Relaxed structures from a DFT study of these cases:
- bulk wurtzite AlN; stress-free
- bulk fluorite-type CoSi2; stress-free
- a shorted capacitor of wurtzite AlN (0001) between Si-ended CoSi2(001) electrodes; 8 cation planes thick, fluorite-type CoSi2 strained to fit the film, abrupt single-domain model

They can include metastable forms, forms that only their symmetry keeps from distorting, and reference structures, such as a clean host or a free molecule. Many lattices were held, and may come from another functional. Learned potentials proposed many of the starting structures, and made any amorphous part.

A periodic stack of film and electrode (40 Al, 9 Co, 40 N and 24 Si atoms), relaxed in r2SCAN+rVV10 with its third lattice vector free:
113
Lattice="0 5.3705 0 -7.7517 2.6853 0 -3.3465 0.1421 30.4731" pbc="T T T"
Al -0.002 0.008 -0.003
Al -4.708 2.658 0.015
Al -6.16 5.367 0.058
N -1.545 2.686 1.776
N -7.757 2.685 1.877
N -4.67 2.666 1.892
N -6.189 5.36 1.922
N -3.083 5.366 1.87
Al -3.092 3.566 2.443
Al -1.547 0.909 2.46
Al -6.207 3.567 2.502
Al -7.763 6.259 2.46
Al -4.637 6.252 2.499
N -3.094 3.569 4.34
N -1.549 0.898 4.35
N -6.202 3.568 4.378
N -7.76 6.257 4.352
N -4.644 6.255 4.376
Al -7.757 2.677 4.964
Al -4.644 2.678 4.965
Al -1.551 2.679 4.968
Al -6.205 5.364 4.963
Al -3.093 5.358 4.96
N -6.204 5.363 6.85
N -3.098 5.358 6.848
N -7.754 2.675 6.85
N -4.647 2.678 6.852
N -1.551 2.676 6.853
Al -1.551 0.885 7.457
Al -6.202 3.571 7.452
Al -3.1 3.572 7.46
Al -7.752 6.256 7.458
Al -4.651 6.255 7.452
N -1.549 0.886 9.344
N -6.2 3.571 9.339
N -3.099 3.571 9.345
N -7.75 6.256 9.344
N -4.65 6.255 9.341
Al -7.749 2.677 9.947
Al -4.651 2.675 9.946
Al -1.548 2.676 9.95
Al -6.199 5.359 9.949
Al -3.1 5.362 9.949
N -7.747 2.678 11.832
N -4.652 2.677 11.832
N -1.547 2.678 11.836
N -6.199 5.359 11.837
N -3.1 5.363 11.836
Al -1.545 0.885 12.435
Al -6.199 3.57 12.448
Al -3.102 3.57 12.434
Al -7.746 6.261 12.439
Al -4.651 6.26 12.44
N -9.297 3.569 14.319
N -6.199 3.567 14.339
N -3.102 3.57 14.32
N -7.743 6.264 14.325
N -4.655 6.265 14.326
Al -7.754 2.68 14.949
Al -9.295 5.364 14.911
Al -6.199 5.358 14.932
Al -3.103 5.364 14.912
Al -4.645 2.68 14.951
N -9.283 5.372 16.783
N -6.201 5.352 16.816
N -3.116 5.374 16.784
N -7.768 2.684 16.856
N -4.633 2.688 16.86
Al -9.343 3.608 17.432
Al -3.053 3.609 17.429
Al -7.744 6.249 17.433
Al -4.659 6.25 17.432
Al -6.205 3.582 17.495
Si -4.905 1.035 19.921
Si -2.269 1.123 19.885
Si -2.359 3.809 19.878
Si -7.483 6.407 19.932
Si -7.45 3.841 19.965
Si -4.937 3.834 19.973
Co -8.767 2.431 21.237
Co -3.624 2.425 21.228
Co -6.187 5.149 21.343
Si -4.89 1.112 22.642
Si -10.063 3.783 22.585
Si -7.483 3.778 22.619
Si -4.891 3.776 22.592
Si -10.066 6.45 22.579
Si -7.491 6.487 22.623
Co -8.789 5.123 23.935
Co -6.203 2.458 23.965
Co -3.565 5.107 23.952
Si -4.888 3.788 25.158
Si -4.896 1.099 25.253
Si -10.016 3.732 25.29
Si -7.505 3.783 25.312
Si -10.033 6.47 25.323
Si -7.516 6.509 25.265
Co -3.499 2.288 26.73
Co -6.312 5.286 26.718
Co -8.74 2.416 26.906
Si -4.904 3.767 27.467
Si -4.731 0.872 27.937
Si -7.124 3.624 27.989
Si -10.398 6.626 27.998
Si -9.661 4.069 28.053
Si -7.933 6.086 28.073
N -4.887 1.009 29.784
N -6.572 3.712 29.862
N -9.597 3.759 29.896
N -10.969 6.442 29.856
N -7.949 6.383 29.905
Al -4.896 2.842 30.305
Al -6.427 5.491 30.459
